Relaxed point defects in SrHf15O31 (P1)

Each is one defect in a periodic cell, named by the atoms that it adds and removes. Nearby atoms may have rearranged, and its site needn't be the most stable one. Unless it was free, the lattice is the bulk crystal's, which may come from another functional.

Hf in place of one O atom (Hf31O61Sr2, charge +6), loosely relaxed in r2SCAN:
94
Lattice="6.5731 7.9495 -0.0049 -0.0193 -0.0083 10.3646 7.1284 -7.9511 -0.0015" pbc="T T T"
Sr 6.616 7.619 0.1
O 8.374 -3.237 0.853
O 4.617 1.042 0.881
O 7.933 4.855 0.864
O 5.656 -4.257 1.128
O 11.662 0.36 1.061
O 4.999 3.954 1.129
O 10.538 -2.017 1.219
O 7.441 -6.065 1.304
O 3.844 -2.347 1.298
O 2.321 -0.241 1.286
O 8.851 -0.027 1.292
O 7.064 2.262 1.289
O 9.999 2.583 1.4
Hf 4.176 -0.435 2.123
O 6.122 -1.03 2.155
Hf 11.884 1.866 2.227
Hf 8.606 -1.808 2.324
Hf 5.324 2.343 2.321
Hf 5.509 -2.932 2.585
Hf 8.649 1.623 2.57
Hf 8.473 5.443 2.633
Hf 1.51 1.358 2.786
Hf 4.697 5.516 2.768
O 6.661 5.065 3.336
O 7.294 -3.003 3.447
O 3.8 0.991 3.44
O 10.427 1.202 3.563
O 3.845 -1.847 3.748
O 4.609 3.706 3.745
O 8.849 3.684 3.662
O 6.819 -6.382 3.76
O 10.027 -2.227 3.753
O 1.493 -0.464 3.805
O 8.313 -0.216 3.823
O 6.74 1.914 3.796
O 5.107 -4.375 3.89
O 9.017 -5.055 4.015
O 12.193 -0.885 3.982
Hf 7.098 -4.507 4.907
Hf 10.34 -0.34 4.881
Hf 6.774 3.693 4.937
Hf 3.437 -0.333 5.173
Hf 3.617 -3.871 5.338
Hf 10.257 -3.925 5.277
Hf 13.57 0.024 5.279
Hf 7.03 0.279 5.352
O 5.004 0.647 5.877
O 8.227 4.634 5.935
O 8.39 -3.402 5.998
O 11.705 0.575 6.094
O 5.21 3.902 6.234
O 7.321 -6.081 6.312
O 5.567 -4.065 6.348
O 10.512 -2.062 6.343
O 1.865 -0.068 6.317
O 8.849 0.053 6.311
O 7.146 2.06 6.326
O 3.795 -2.008 6.375
O 6.321 6.43 6.536
O 6.683 -1.304 6.597
O 3.051 2.585 6.634
O 9.935 2.642 6.634
Hf 8.571 -1.85 7.403
Hf 5.032 2.146 7.402
Hf 5.313 -5.873 7.489
Hf 8.194 6.015 7.455
Hf 5.399 -2.426 7.81
Hf 1.676 1.62 7.832
Hf 4.919 5.585 7.772
Hf 8.613 1.663 7.906
O 3.698 1.052 8.445
O 7.279 -2.933 8.589
O 1.588 -0.234 8.749
O 6.827 5.167 8.667
O 6.894 -6.099 8.803
O 8.555 -0.198 8.8
O 10.512 1.361 8.815
O 6.559 1.923 8.759
O 3.064 -2.341 8.905
O 10.002 -2.297 8.907
O 4.718 3.774 8.902
O 5.088 -4.155 8.983
O 11.995 -0.847 8.99
O 5.18 -1.087 9.226
O 8.609 3.142 9.304
O 9.086 -5.056 9.461
Hf 3.372 -0.427 9.68
Hf 7.128 -4.461 10.02
Hf 10.337 -0.315 9.986
Hf 6.709 3.62 9.981
Hf 3.529 -3.939 10.299
Hf 10.291 -3.681 10.258
Sr 6.793 0.089 10.353

Hf in place of one O atom (Hf31O61Sr2, charge -2, atomic moments summing to 1.7 μB), loosely relaxed in r2SCAN:
94
Lattice="6.5731 7.9495 -0.0049 -0.0193 -0.0083 10.3646 7.1284 -7.9511 -0.0015" pbc="T T T"
Hf 3.548 -3.921 0.028
Sr 6.81 0.028 0.001
Hf 10.387 -3.839 0.055
Sr 6.599 7.848 0.082
O 8.157 4.778 0.677
O 8.413 -3.214 0.765
O 11.577 0.642 0.84
O 3.943 -2.141 1.038
O 5.287 4.053 1.042
O 5.57 -4.164 1.121
O 10.652 -2.042 1.19
O 8.901 -0.1 1.217
O 7.416 -5.903 1.262
O 2.351 -0.139 1.262
O 7.064 2.193 1.255
O 3.135 2.724 1.565
O 9.92 2.695 1.563
Hf 4.378 -0.373 2.144
Hf 11.895 1.972 2.221
Hf 8.636 -1.884 2.274
Hf 5.174 2.34 2.252
Hf 8.263 5.937 2.274
Hf 8.57 1.548 2.614
Hf 1.75 1.574 2.63
Hf 5.403 -2.731 2.651
Hf 5.032 5.583 2.657
O 6.951 4.892 3.339
O 7.295 -3.041 3.384
O 10.516 0.982 3.401
O 3.74 1.075 3.47
O 6.87 -6.303 3.712
O 3.352 -2.262 3.657
O 10.102 -2.224 3.741
O 6.578 1.758 3.738
O 1.572 -0.268 3.818
O 8.316 -0.264 3.776
O 4.777 3.783 3.802
O 5.094 -4.411 3.876
O 5.451 -0.953 4.035
O 9.04 -4.991 4.102
O 12.321 -0.987 4.105
O 8.768 2.966 4.103
Hf 7.108 -4.486 4.842
Hf 10.37 -0.41 4.833
Hf 3.514 -0.451 4.946
Hf 6.82 3.516 4.851
Hf 7.121 -7.871 5.225
Hf 3.529 -3.928 5.22
Hf 10.351 -3.887 5.238
Hf 6.824 0.08 5.222
O 8.165 4.629 5.908
O 8.429 -3.361 5.962
O 4.876 0.632 6.004
O 11.731 0.65 5.975
O 8.854 -0.069 6.25
O 7.387 -6.07 6.301
O 5.587 -4.095 6.308
O 3.781 -2.084 6.309
O 1.987 -0.087 6.289
O 7.095 1.893 6.302
O 5.282 3.861 6.28
O 10.605 -2.081 6.357
O 6.669 -1.385 6.605
O 6.356 6.585 6.64
O 3.077 2.659 6.681
O 9.938 2.676 6.698
Hf 5.323 -5.889 7.43
Hf 8.591 -1.899 7.409
Hf 5.04 2.096 7.413
Hf 8.272 6.027 7.379
Hf 5.317 -2.493 7.763
Hf 1.739 1.6 7.845
Hf 8.606 1.574 7.824
Hf 4.981 5.508 7.797
O 6.936 5.01 8.53
O 7.229 -2.938 8.571
O 3.692 1.129 8.594
O 10.565 1.114 8.607
O 6.601 1.884 8.748
O 6.895 -6.099 8.765
O 3.178 -2.425 8.799
O 1.631 -0.276 8.766
O 8.531 -0.256 8.785
O 10.005 -2.367 8.892
O 5.242 -0.954 8.949
O 4.759 3.729 8.938
O 5.076 -4.228 8.977
O 12.075 -1.037 9.122
O 9.032 -4.977 9.339
O 8.738 2.954 9.323
Hf 3.47 -0.525 9.719
Hf 7.105 -4.43 10.022
Hf 10.331 -0.431 9.968
Hf 6.792 3.57 9.976

Hf in place of one O atom (Hf31O61Sr2, charge -4), loosely relaxed in r2SCAN:
94
Lattice="6.5731 7.9495 -0.0049 -0.0193 -0.0083 10.3646 7.1284 -7.9511 -0.0015" pbc="T T T"
Hf 10.395 -3.822 0.04
Sr 6.791 0.061 0.02
Hf 3.53 -3.884 0.056
Sr 6.612 7.855 0.08
O 8.403 -3.194 0.735
O 8.197 4.81 0.683
O 11.577 0.653 0.824
O 3.95 -2.088 1.042
O 5.295 4.089 1.018
O 5.545 -4.152 1.114
O 10.659 -2.031 1.186
O 8.894 -0.102 1.219
O 2.36 -0.03 1.227
O 7.404 -5.876 1.26
O 7.084 2.229 1.261
O 9.916 2.692 1.588
O 3.1 2.807 1.582
Hf 4.502 -0.296 2.192
Hf 11.89 1.974 2.22
Hf 5.13 2.355 2.218
Hf 1.832 -1.865 2.289
Hf 8.59 -1.897 2.272
Hf 8.55 1.538 2.616
Hf 1.768 1.585 2.611
Hf 5.11 5.608 2.635
Hf 5.323 -2.731 2.657
O 7.262 -3.067 3.364
O 10.519 0.955 3.388
O 7.022 4.952 3.368
O 3.749 1.163 3.511
O 6.873 -6.305 3.707
O 10.072 -2.226 3.744
O 6.541 1.73 3.729
O 3.297 -2.518 3.754
O 1.532 -0.259 3.804
O 8.3 -0.272 3.785
O 4.804 3.824 3.799
O 5.104 -4.449 3.88
O 5.426 -1.019 4.045
O 9.028 -4.981 4.107
O 12.313 -0.987 4.108
O 8.749 2.877 4.157
Hf 7.1 -4.489 4.83
Hf 3.497 -0.497 4.811
Hf 10.357 -0.426 4.823
Hf 6.826 3.531 4.805
Hf 7.125 -7.87 5.229
Hf 10.361 -3.885 5.216
Hf 6.797 0.082 5.235
Hf 10.099 3.997 5.233
O 8.426 -3.354 5.952
O 4.873 0.616 5.98
O 11.724 0.644 5.977
O 8.154 4.582 5.955
O 7.379 -6.068 6.305
O 5.579 -4.106 6.31
O 3.767 -2.103 6.334
O 1.966 -0.093 6.259
O 8.849 -0.082 6.255
O 7.088 1.87 6.311
O 5.292 3.855 6.268
O 10.611 -2.087 6.355
O 6.661 -1.397 6.607
O 6.359 6.572 6.633
O 9.937 2.64 6.738
O 3.08 2.667 6.674
Hf 5.315 -5.899 7.439
Hf 1.733 -1.909 7.372
Hf 8.581 -1.906 7.403
Hf 5.047 2.078 7.378
Hf 5.288 -2.501 7.765
Hf 1.753 1.582 7.832
Hf 8.597 1.567 7.838
Hf 4.999 5.497 7.79
O 6.952 5.021 8.535
O 7.228 -2.959 8.553
O 3.702 1.118 8.565
O 10.569 1.083 8.613
O 6.604 1.902 8.744
O 6.896 -6.106 8.768
O 3.191 -2.441 8.805
O 1.629 -0.275 8.759
O 8.517 -0.266 8.797
O 9.996 -2.365 8.883
O 4.758 3.736 8.922
O 5.074 -4.239 8.977
O 5.269 -0.966 8.955
O 12.077 -1.06 9.134
O 9.035 -4.985 9.336
O 8.75 2.937 9.345
Hf 3.504 -0.512 9.75
Hf 7.097 -4.428 10.015
Hf 10.325 -0.446 9.981
Hf 6.815 3.591 9.991

Hf in place of one O atom (Hf31O61Sr2, charge +3, atomic moments summing to 0.5 μB), loosely relaxed in r2SCAN:
94
Lattice="6.5731 7.9495 -0.0049 -0.0193 -0.0083 10.3646 7.1284 -7.9511 -0.0015" pbc="T T T"
Hf 3.564 -3.925 0.014
Hf 10.391 -3.851 0.008
Sr 6.606 7.827 0.049
O 8.26 4.855 0.74
O 8.376 -3.208 0.814
O 11.592 0.495 0.941
O 4.192 -1.971 1.132
O 5.37 4.159 1.067
O 7.393 -5.93 1.244
O 5.579 -4.138 1.162
O 10.635 -2.096 1.232
O 8.828 -0.185 1.245
O 2.365 -0.138 1.224
O 7.059 2.191 1.233
O 3.264 2.606 1.482
O 9.95 2.679 1.546
Hf 4.187 -0.172 2.162
Hf 11.888 1.919 2.215
Hf 5.254 2.483 2.236
Hf 8.788 -1.912 2.326
Hf 8.319 5.913 2.416
Hf 8.595 1.548 2.627
Hf 1.683 1.663 2.642
Hf 5.311 -2.856 2.746
Hf 4.96 5.594 2.723
O 7.203 -2.937 3.33
O 10.49 1 3.432
O 6.911 4.931 3.35
O 3.658 1.107 3.523
O 5.439 -0.915 3.572
O 6.88 -6.252 3.72
O 3.324 -2.359 3.716
O 1.52 -0.271 3.724
O 8.302 -0.308 3.746
O 6.563 1.745 3.701
O 10.184 -2.208 3.769
O 4.774 3.787 3.776
O 5.056 -4.423 3.887
O 9.027 -4.849 4.004
O 12.344 -0.897 4.031
O 8.743 2.966 4.097
Hf 7.119 -4.47 4.887
Hf 10.391 -0.374 4.887
Hf 6.822 3.488 4.884
Hf 3.455 -0.481 5.009
Hf 7.102 -7.853 5.239
Hf 6.866 0.081 5.201
Hf 10.356 -3.899 5.28
Hf 10.069 3.959 5.291
O 4.892 0.552 5.931
O 8.451 -3.386 5.98
O 11.752 0.635 6.014
O 8.157 4.563 5.954
O 1.954 -0.097 6.244
O 8.827 -0.059 6.239
O 7.405 -6.04 6.288
O 5.561 -4.118 6.316
O 3.774 -2.094 6.297
O 7.07 1.852 6.284
O 5.274 3.832 6.281
O 10.602 -2.082 6.359
O 6.66 -1.434 6.511
O 3.093 2.593 6.641
O 6.349 6.546 6.601
O 9.934 2.612 6.721
Hf 8.591 -1.899 7.411
Hf 5.047 2.058 7.396
Hf 8.224 6.004 7.366
Hf 5.32 -5.9 7.478
Hf 5.351 -2.493 7.746
Hf 1.734 1.625 7.841
Hf 8.605 1.56 7.845
Hf 4.972 5.499 7.802
O 7.229 -2.917 8.576
O 3.697 1.12 8.605
O 6.929 5.058 8.578
O 1.644 -0.279 8.719
O 10.552 1.136 8.679
O 6.906 -6.116 8.777
O 3.167 -2.411 8.818
O 8.524 -0.266 8.783
O 6.622 1.897 8.751
O 10.011 -2.373 8.902
O 5.087 -4.217 8.993
O 5.231 -0.959 8.961
O 4.776 3.707 8.953
O 12.063 -1.019 9.1
O 9.026 -4.955 9.327
O 8.757 2.988 9.338
Hf 3.427 -0.554 9.649
Hf 7.109 -4.429 10.017
Hf 10.337 -0.448 9.957
Hf 6.842 3.597 9.963
Sr 6.793 0.039 10.321

Hf in place of one O atom (Hf31O61Sr2, charge +1, atomic moments summing to 1.9 μB), loosely relaxed in r2SCAN:
94
Lattice="6.5731 7.9495 -0.0049 -0.0193 -0.0083 10.3646 7.1284 -7.9511 -0.0015" pbc="T T T"
Hf 3.557 -3.914 0.023
Hf 10.393 -3.845 0.021
Sr 6.615 7.829 0.067
O 8.194 4.838 0.708
O 8.398 -3.226 0.798
O 11.601 0.54 0.918
O 5.337 4.15 1.041
O 5.582 -4.134 1.15
O 3.993 -2.091 1.155
O 10.628 -2.072 1.22
O 8.869 -0.139 1.229
O 7.073 2.208 1.242
O 7.403 -5.921 1.253
O 2.343 -0.123 1.255
O 3.232 2.645 1.497
O 9.945 2.688 1.552
Hf 4.261 -0.186 2.121
Hf 11.894 1.946 2.217
Hf 5.253 2.467 2.249
Hf 8.716 -1.894 2.295
Hf 8.361 5.932 2.36
Hf 1.72 1.641 2.639
Hf 8.589 1.554 2.618
Hf 5.354 -2.785 2.71
Hf 4.966 5.583 2.706
O 6.933 4.947 3.334
O 7.238 -2.966 3.385
O 10.5 1.007 3.43
O 3.689 1.119 3.491
O 6.88 -6.271 3.719
O 3.299 -2.396 3.726
O 10.15 -2.207 3.744
O 1.536 -0.281 3.742
O 8.29 -0.285 3.745
O 6.56 1.755 3.714
O 5.37 -0.938 3.786
O 4.771 3.811 3.795
O 5.093 -4.395 3.864
O 9.033 -4.894 4.04
O 12.338 -0.92 4.038
O 8.747 2.955 4.106
Hf 7.118 -4.477 4.87
Hf 10.381 -0.383 4.863
Hf 6.831 3.519 4.866
Hf 3.483 -0.48 4.957
Hf 7.114 -7.864 5.234
Hf 6.835 0.082 5.206
Hf 10.352 -3.897 5.276
Hf 10.085 3.971 5.266
O 8.166 4.578 5.949
O 8.445 -3.382 5.981
O 4.878 0.574 5.955
O 11.746 0.631 6
O 1.969 -0.101 6.247
O 8.832 -0.068 6.236
O 7.4 -6.06 6.298
O 5.565 -4.126 6.307
O 3.78 -2.095 6.3
O 7.073 1.862 6.285
O 5.281 3.843 6.277
O 10.606 -2.08 6.353
O 6.656 -1.424 6.534
O 6.356 6.555 6.608
O 3.089 2.612 6.657
O 9.934 2.621 6.717
Hf 8.589 -1.898 7.41
Hf 5.049 2.069 7.395
Hf 8.255 6.019 7.372
Hf 5.322 -5.906 7.465
Hf 5.335 -2.505 7.75
Hf 1.741 1.603 7.847
Hf 8.6 1.564 7.843
Hf 4.981 5.504 7.798
O 7.231 -2.934 8.569
O 3.706 1.113 8.596
O 6.935 5.041 8.552
O 1.638 -0.282 8.739
O 10.558 1.121 8.658
O 6.613 1.893 8.747
O 6.901 -6.123 8.782
O 3.181 -2.43 8.812
O 8.523 -0.266 8.783
O 10.011 -2.365 8.896
O 4.769 3.715 8.938
O 5.086 -4.232 8.991
O 5.252 -0.975 8.958
O 12.075 -1.034 9.121
O 9.032 -4.967 9.326
O 8.748 2.975 9.335
Hf 3.463 -0.555 9.678
Hf 7.11 -4.433 10.015
Hf 10.336 -0.441 9.966
Hf 6.826 3.594 9.962
Sr 6.789 0.036 10.347

Hf in place of one O atom (Hf31O61Sr2, charge +5, atomic moments summing to 0.8 μB), loosely relaxed in r2SCAN:
94
Lattice="6.5731 7.9495 -0.0049 -0.0193 -0.0083 10.3646 7.1284 -7.9511 -0.0015" pbc="T T T"
Sr 6.632 7.612 0.099
O 4.527 1.137 0.841
O 7.97 4.809 0.835
O 8.363 -3.231 0.852
O 5.67 -4.303 1.138
O 11.672 0.333 1.078
O 5.013 4 1.115
O 10.516 -2.015 1.223
O 7.485 -6.08 1.305
O 3.857 -2.422 1.292
O 8.843 -0.024 1.293
O 7.038 2.257 1.286
O 2.22 -0.399 1.439
O 9.998 2.554 1.404
O 6.152 -1.065 2.121
Hf 4.214 -0.453 2.08
Hf 11.887 1.841 2.244
Hf 8.581 -1.8 2.325
Hf 5.272 2.363 2.307
Hf 5.49 -2.959 2.577
Hf 8.627 1.642 2.581
Hf 8.49 5.519 2.563
Hf 1.537 1.336 2.805
Hf 4.702 5.548 2.763
O 6.679 5.097 3.306
O 3.735 1.056 3.361
O 7.278 -3.004 3.455
O 10.417 1.191 3.565
O 3.809 -1.885 3.713
O 8.805 3.649 3.687
O 4.597 3.745 3.728
O 6.819 -6.381 3.767
O 10.019 -2.2 3.754
O 8.295 -0.202 3.822
O 6.694 1.904 3.783
O 5.094 -4.393 3.889
O 1.498 -0.434 3.912
O 9.004 -5.044 4.04
O 12.199 -0.88 4.01
Hf 7.1 -4.506 4.907
Hf 10.336 -0.336 4.892
Hf 6.802 3.707 4.895
Hf 3.417 -0.339 5.128
Hf 3.592 -3.877 5.323
Hf 10.256 -3.911 5.275
Hf 13.583 0.04 5.307
Hf 7.009 0.281 5.345
O 4.98 0.666 5.832
O 8.387 -3.381 5.99
O 8.22 4.646 5.954
O 11.698 0.583 6.106
O 5.227 3.919 6.213
O 7.333 -6.077 6.328
O 5.562 -4.072 6.343
O 3.8 -2.008 6.338
O 8.839 0.044 6.31
O 7.154 2.059 6.304
O 10.515 -2.056 6.353
O 1.907 -0.056 6.364
O 6.667 -1.303 6.588
O 9.934 2.642 6.636
O 6.345 6.466 6.577
O 3.049 2.621 6.652
Hf 8.555 -1.853 7.407
Hf 5.025 2.153 7.381
Hf 5.322 -5.868 7.495
Hf 8.239 6.035 7.487
Hf 5.375 -2.439 7.803
Hf 4.936 5.586 7.767
Hf 1.708 1.6 7.859
Hf 8.608 1.656 7.891
O 3.72 1.078 8.447
O 7.273 -2.951 8.578
O 6.558 1.928 8.736
O 6.849 5.17 8.672
O 6.905 -6.117 8.81
O 1.627 -0.235 8.805
O 8.546 -0.197 8.804
O 10.517 1.344 8.811
O 3.135 -2.366 8.887
O 9.986 -2.295 8.912
O 4.724 3.787 8.893
O 5.102 -4.176 8.989
O 11.99 -0.873 9.017
O 5.234 -1.049 9.158
O 8.608 3.121 9.292
O 9.094 -5.053 9.473
Hf 3.46 -0.421 9.727
Hf 7.138 -4.476 10.025
Hf 10.329 -0.321 9.996
Hf 6.71 3.614 9.972
Hf 10.297 -3.675 10.26
Hf 10.101 3.981 10.293
Sr 6.79 0.118 10.354

Hf in place of one O atom (Hf31O61Sr2, charge -1, atomic moments summing to 2.3 μB), loosely relaxed in r2SCAN:
94
Lattice="6.5731 7.9495 -0.0049 -0.0193 -0.0083 10.3646 7.1284 -7.9511 -0.0015" pbc="T T T"
Hf 3.549 -3.922 0.014
Hf 10.381 -3.839 0.041
Sr 6.613 7.846 0.078
O 8.14 4.804 0.701
O 8.406 -3.217 0.762
O 11.603 0.582 0.898
O 3.934 -2.153 1.045
O 5.575 -4.169 1.124
O 5.296 4.087 1.058
O 10.633 -2.051 1.2
O 8.901 -0.096 1.218
O 7.057 2.192 1.245
O 7.422 -5.919 1.263
O 2.33 -0.172 1.273
O 9.925 2.685 1.542
O 3.144 2.731 1.563
Hf 4.391 -0.387 2.149
Hf 11.891 1.971 2.228
Hf 5.179 2.332 2.238
Hf 8.624 -1.881 2.266
Hf 8.349 5.937 2.323
Hf 5.427 -2.737 2.645
Hf 1.76 1.596 2.632
Hf 8.568 1.551 2.607
Hf 4.93 5.532 2.705
O 6.915 4.968 3.33
O 7.306 -3.043 3.391
O 10.5 1.015 3.425
O 3.736 1.067 3.468
O 3.369 -2.269 3.624
O 6.872 -6.296 3.713
O 10.118 -2.231 3.735
O 6.573 1.767 3.734
O 1.532 -0.298 3.764
O 8.319 -0.264 3.775
O 4.759 3.777 3.803
O 5.098 -4.4 3.879
O 5.455 -0.955 4.042
O 12.32 -0.95 4.036
O 9.043 -4.992 4.112
O 8.754 3.008 4.067
Hf 10.365 -0.397 4.835
Hf 6.822 3.53 4.842
Hf 7.106 -4.487 4.852
Hf 3.536 -0.437 4.96
Hf 7.114 -7.871 5.219
Hf 3.533 -3.947 5.232
Hf 6.832 0.085 5.223
Hf 10.339 -3.897 5.269
O 8.17 4.625 5.904
O 8.43 -3.366 5.974
O 4.88 0.633 6.009
O 11.734 0.636 5.979
O 8.853 -0.063 6.249
O 7.384 -6.076 6.305
O 5.586 -4.107 6.316
O 3.789 -2.091 6.286
O 1.981 -0.09 6.261
O 7.096 1.907 6.293
O 5.279 3.863 6.276
O 10.605 -2.076 6.354
O 6.673 -1.384 6.603
O 6.352 6.574 6.62
O 3.079 2.65 6.69
O 9.94 2.655 6.689
Hf 5.327 -5.898 7.438
Hf 8.59 -1.893 7.414
Hf 5.047 2.101 7.419
Hf 8.268 6.025 7.372
Hf 5.324 -2.494 7.757
Hf 1.736 1.597 7.847
Hf 8.603 1.574 7.827
Hf 4.982 5.513 7.797
O 6.935 5.02 8.533
O 7.229 -2.939 8.572
O 3.693 1.128 8.595
O 10.567 1.127 8.633
O 6.606 1.886 8.747
O 6.894 -6.119 8.779
O 3.179 -2.425 8.789
O 1.631 -0.279 8.754
O 8.536 -0.253 8.784
O 10.011 -2.359 8.896
O 5.242 -0.956 8.946
O 4.764 3.731 8.943
O 5.078 -4.231 8.977
O 12.083 -1.037 9.133
O 9.03 -4.977 9.336
O 8.729 2.972 9.317
Hf 3.473 -0.527 9.71
Hf 7.104 -4.431 10.02
Hf 10.335 -0.428 9.975
Hf 6.796 3.575 9.976
Sr 6.793 0.016 10.357

Hf in place of one O atom (Hf31O61Sr2, charge -3, atomic moments summing to 0.8 μB), loosely relaxed in r2SCAN:
94
Lattice="6.5731 7.9495 -0.0049 -0.0193 -0.0083 10.3646 7.1284 -7.9511 -0.0015" pbc="T T T"
Hf 3.551 -3.912 0.027
Sr 6.799 0.031 0.021
Hf 10.389 -3.837 0.055
Sr 6.603 7.857 0.084
O 8.41 -3.208 0.75
O 8.158 4.777 0.677
O 11.576 0.65 0.833
O 3.945 -2.136 1.007
O 5.278 4.052 1.04
O 5.56 -4.169 1.099
O 10.651 -2.037 1.187
O 8.902 -0.099 1.216
O 7.412 -5.896 1.266
O 2.338 -0.131 1.277
O 7.066 2.195 1.26
O 9.916 2.695 1.565
O 3.107 2.757 1.579
Hf 4.374 -0.372 2.175
Hf 11.892 1.979 2.219
Hf 8.615 -1.889 2.271
Hf 5.134 2.307 2.259
Hf 8.259 5.95 2.267
Hf 5.379 -2.723 2.631
Hf 8.559 1.548 2.611
Hf 1.759 1.578 2.634
Hf 5.034 5.572 2.649
O 6.957 4.897 3.339
O 7.288 -3.051 3.375
O 10.518 0.975 3.395
O 3.735 1.142 3.529
O 3.354 -2.269 3.641
O 6.867 -6.302 3.711
O 10.09 -2.226 3.742
O 1.557 -0.27 3.808
O 8.318 -0.263 3.778
O 6.576 1.756 3.752
O 4.779 3.799 3.821
O 5.086 -4.419 3.872
O 9.028 -4.983 4.112
O 5.463 -0.974 4.058
O 12.321 -0.995 4.103
O 8.766 2.965 4.101
Hf 7.102 -4.479 4.833
Hf 10.37 -0.415 4.824
Hf 6.813 3.517 4.845
Hf 3.54 -0.432 4.904
Hf 7.127 -7.872 5.222
Hf 3.526 -3.917 5.211
Hf 10.351 -3.888 5.239
Hf 6.826 0.083 5.227
O 8.16 4.634 5.904
O 8.426 -3.355 5.961
O 4.9 0.634 6.016
O 11.73 0.65 5.969
O 7.383 -6.069 6.302
O 5.59 -4.092 6.302
O 3.782 -2.087 6.31
O 1.981 -0.084 6.279
O 8.861 -0.073 6.251
O 7.111 1.901 6.308
O 5.287 3.859 6.288
O 10.61 -2.084 6.359
O 6.675 -1.385 6.612
O 6.357 6.588 6.644
O 3.079 2.659 6.686
O 9.942 2.68 6.696
Hf 5.326 -5.887 7.422
Hf 1.716 -1.913 7.379
Hf 8.591 -1.9 7.41
Hf 5.043 2.092 7.417
Hf 5.311 -2.497 7.755
Hf 1.746 1.583 7.843
Hf 8.61 1.576 7.827
Hf 4.993 5.505 7.798
O 6.945 5.004 8.528
O 7.234 -2.952 8.562
O 3.7 1.116 8.588
O 10.571 1.103 8.596
O 6.898 -6.106 8.763
O 3.183 -2.443 8.788
O 1.635 -0.281 8.774
O 8.527 -0.256 8.79
O 6.601 1.882 8.753
O 10.005 -2.366 8.891
O 4.759 3.731 8.938
O 5.078 -4.237 8.963
O 5.261 -0.969 8.95
O 12.078 -1.047 9.133
O 9.037 -4.988 9.341
O 8.739 2.944 9.328
Hf 3.499 -0.538 9.742
Hf 7.105 -4.432 10.015
Hf 10.328 -0.433 9.972
Hf 6.789 3.565 9.987

Hf in place of one Sr atom (Hf31O62Sr, charge +2), loosely relaxed in r2SCAN:
94
Lattice="6.5731 7.9495 -0.0049 -0.0193 -0.0083 10.3646 7.1284 -7.9511 -0.0015" pbc="T T T"
Hf 10.414 -3.889 0.027
O 8.384 -3.1 0.722
O 8.118 4.707 0.774
O 11.868 0.503 0.894
O 4.666 0.561 0.899
O 7.363 -5.937 1.129
O 5.578 -3.975 1.122
O 1.593 -0.286 1.137
O 5.273 3.905 1.135
O 3.781 -2.069 1.239
O 10.711 -2.127 1.241
O 8.981 -0.182 1.205
O 7.061 2.026 1.245
O 9.994 2.632 1.47
O 3.049 2.681 1.523
Hf 5.325 -5.89 2.208
Hf 5.025 2.018 2.189
Hf 1.882 -1.968 2.314
Hf 8.821 -1.911 2.322
Hf 8.601 1.565 2.587
Hf 1.729 1.573 2.657
Hf 5.184 -2.564 2.752
Hf 4.939 5.355 2.765
O 7.203 -2.884 3.222
O 6.923 5.019 3.24
O 3.632 1.01 3.397
O 10.561 1.019 3.377
O 6.868 -6.213 3.672
O 8.347 -0.297 3.694
O 6.548 1.698 3.699
O 5.047 -4.269 3.788
O 3.305 -2.297 3.757
O 10.19 -2.283 3.764
O 1.504 -0.305 3.76
O 4.77 3.666 3.822
O 5.477 -0.978 3.988
O 12.366 -0.996 4.012
O 8.747 3.002 4.046
O 9.025 -4.928 4.067
Hf 7.124 -4.389 4.792
Hf 3.552 -0.401 4.844
Hf 10.441 -0.379 4.822
Hf 6.826 3.493 4.813
Hf 7.127 -7.871 5.232
Hf 6.848 0.094 5.187
Hf 10.369 -3.903 5.303
Hf 10.066 4.024 5.278
O 8.441 -3.296 5.907
O 4.9 0.644 5.947
O 11.761 0.666 5.936
O 8.146 4.628 5.913
O 5.577 -4.071 6.246
O 8.884 -0.06 6.202
O 7.376 -6.019 6.318
O 2.007 -0.07 6.279
O 7.115 1.91 6.273
O 5.305 3.885 6.306
O 3.772 -2.092 6.358
O 10.65 -2.077 6.374
O 6.695 -1.305 6.665
O 3.108 2.649 6.702
O 9.963 2.636 6.714
O 6.362 6.645 6.706
Hf 5.337 -5.854 7.392
Hf 1.719 -1.925 7.41
Hf 8.655 -1.856 7.389
Hf 5.081 2.066 7.411
Hf 5.351 -2.442 7.736
Hf 1.788 1.587 7.799
Hf 8.624 1.551 7.831
Hf 5.066 5.493 7.849
O 7.291 -2.933 8.515
O 3.704 1.005 8.55
O 6.966 4.911 8.509
O 10.682 1.035 8.62
O 6.872 -6.186 8.849
O 8.608 -0.274 8.793
O 6.631 1.797 8.751
O 5.096 -4.209 8.937
O 3.07 -2.349 8.92
O 10.209 -2.27 8.909
O 1.509 -0.21 8.9
O 4.785 3.675 8.979
O 5.192 -1.165 9.207
O 9.021 -4.955 9.303
O 8.777 2.923 9.335
O 12.411 -1.061 9.388
Hf 3.477 -0.466 9.945
Hf 7.108 -4.306 10.003
Hf 10.422 -0.456 9.993
Hf 6.828 3.494 10.023
Hf 7.1 -7.652 10.234
Sr 6.841 -0.063 10.34
Hf 3.514 -3.865 10.357
